Relaxed surfaces of OsPd2Te6 (P-31m)

Miller indices refer to the conventional cell with roughly a = 6.9 Å, c = 5.3 Å. A slab's termination, or an adsorbate's site, needn't be the most stable one. Unless it was free, the lattice is the bulk crystal's, which may come from another functional.

A (0001) slab with H added as an adsorbate (1 H, 2 Os, 4 Pd and 12 Te atoms), relaxed in RPBE with the first 9 atoms held:
19
Lattice="6.915 0 0 -3.4575 5.9886 0 0 0 22.5244" pbc="T T F"
Te 4.61 0 5.761
Te 1.153 1.997 5.761
Te -2.305 3.992 5.761
Os 0 0 7.126
Pd 3.457 1.996 7.225
Pd 0 3.992 7.225
Te 2.227 0 8.616
Te -1.113 1.929 8.616
Te 2.344 4.06 8.616
Te 4.768 0 11.517
Te 1.074 1.86 11.517
Te -2.384 4.129 11.517
Pd 3.457 1.996 12.808
Pd 0 3.992 12.808
Os 0 0 13.28
Te 2.457 0 14.318
Te -1.229 2.128 14.318
Te 2.229 3.86 14.318
H 0 0 14.893

A (0001) slab with H added as an adsorbate (1 H, 2 Os, 4 Pd and 12 Te atoms), relaxed in RPBE with the first 9 atoms held:
19
Lattice="6.915 0 0 -3.4575 5.9886 0 0 0 22.5244" pbc="T T F"
Te 4.61 0 5.761
Te 1.153 1.997 5.761
Te -2.305 3.992 5.761
Os 0 0 7.126
Pd 3.457 1.996 7.225
Pd 0 3.992 7.225
Te 2.227 0 8.616
Te -1.113 1.929 8.616
Te 2.344 4.06 8.616
Te -2.33 4.054 11.373
Te 1.115 1.901 11.491
Te 1.269 5.982 11.49
Pd 3.483 2.026 12.817
Pd -0.024 3.994 12.818
Os -3.401 5.908 13.035
H -2.699 4.693 13.824
Te 2.45 0.101 14.329
Te -1.147 2.004 14.326
Te 2.16 3.926 14.329

A (0001) slab with O2H added as an adsorbate (1 H, 2 O, 2 Os, 4 Pd and 12 Te atoms), relaxed in RPBE with the first 9 atoms held:
21
Lattice="6.915 0 0 -3.4575 5.9886 0 0 0 22.5244" pbc="T T F"
Te 4.61 0 5.761
Te 1.153 1.997 5.761
Te -2.305 3.992 5.761
Os 0 0 7.126
Pd 3.457 1.996 7.225
Pd 0 3.992 7.225
Te 2.227 0 8.616
Te -1.113 1.929 8.616
Te 2.344 4.06 8.616
Te 1.229 1.917 11.264
Te 4.691 0.057 11.563
Te -2.271 4.162 11.603
Pd 0.122 3.936 12.811
Os 0.099 0.293 12.949
Pd 3.441 2.084 12.921
Te 2.369 4.175 14.287
Te -1.174 2.139 14.386
Te 2.197 0.232 14.53
O 1.353 1.41 16.077
O 2.238 1.453 17.243
H 2.577 2.368 17.176

A (0001) slab with O2H added as an adsorbate (1 H, 2 O, 2 Os, 4 Pd and 12 Te atoms), relaxed in RPBE with the first 9 atoms held:
21
Lattice="6.915 0 0 -3.4575 5.9886 0 0 0 22.5244" pbc="T T F"
Te 4.61 0 5.761
Te 1.153 1.997 5.761
Te -2.305 3.992 5.761
Os 0 0 7.126
Pd 3.457 1.996 7.225
Pd 0 3.992 7.225
Te 2.227 0 8.616
Te -1.113 1.929 8.616
Te 2.344 4.06 8.616
Te 1.158 5.868 11.236
Te 1.012 1.892 11.524
Te 4.404 4.002 11.555
Pd 3.402 1.832 12.779
Pd -0.097 4.004 12.871
Os 3.112 5.979 12.967
Te -1.371 5.971 14.239
Te 5.626 2.045 14.336
Te 2.142 4.074 14.463
O 1.632 4.766 16.404
O 4.834 0.203 16.614
H 3.856 0.203 16.691

A (0001) slab (2 Os, 4 Pd and 12 Te atoms), relaxed in RPBE with the first 9 atoms held:
18
Lattice="6.915 0 0 -3.4575 5.9886 0 0 0 22.5244" pbc="T T F"
Te 4.61 0 5.761
Te 1.153 1.997 5.761
Te -2.305 3.992 5.761
Os 0 0 7.126
Pd 3.457 1.996 7.225
Pd 0 3.992 7.225
Te 2.227 0 8.616
Te -1.113 1.929 8.616
Te 2.344 4.06 8.616
Te 4.703 0.01 11.458
Te 1.139 1.944 11.458
Te -2.32 4.064 11.458
Pd 3.478 2.006 12.849
Pd 0.02 4.002 12.848
Os 0.023 0.01 12.929
Te 2.322 0.009 14.308
Te -1.13 2.002 14.307
Te 2.328 4.006 14.306
